Relaxed structures from a DFT study of gaseous Ru(CNMe); name: (methyl isocyanide)ruthenium

They can include metastable forms and fragments. An ion may have rearranged or come apart. Learned potentials proposed many of the starting structures.

The neutral form of Ru(CNMe) (2 C, 3 H, 1 N and 1 Ru atoms, triplet), relaxed in ωB97X-D3(BJ):
7
pbc="F F F"
Ru -1.032 1.147 -3.016
C -0.475 0.535 -1.377
N -0.119 0.142 -0.323
C 0.319 -0.356 0.927
H -0.517 -0.406 1.63
H 1.089 0.297 1.347
H 0.737 -1.359 0.811

The cation of Ru(CNMe) (2 C, 3 H, 1 N and 1 Ru atoms, charge +1, quartet), relaxed in ωB97X-D3(BJ):
7
pbc="F F F"
Ru -1.051 1.16 -3.127
C -0.452 0.5 -1.347
N -0.106 0.118 -0.318
C 0.324 -0.358 0.964
H -0.536 -0.383 1.632
H 1.083 0.322 1.351
H 0.739 -1.358 0.843

The anion of Ru(CNMe) (2 C, 3 H, 1 N and 1 Ru atoms, charge -1, doublet), relaxed in ωB97X-D3(BJ):
7
pbc="F F F"
Ru -0.991 0.267 -2.842
C -0.398 0.598 -1.244
N 0.027 0.848 -0.102
C 0.285 -0.218 0.846
H -0.317 -0.077 1.753
H 1.338 -0.21 1.154
H 0.056 -1.209 0.434
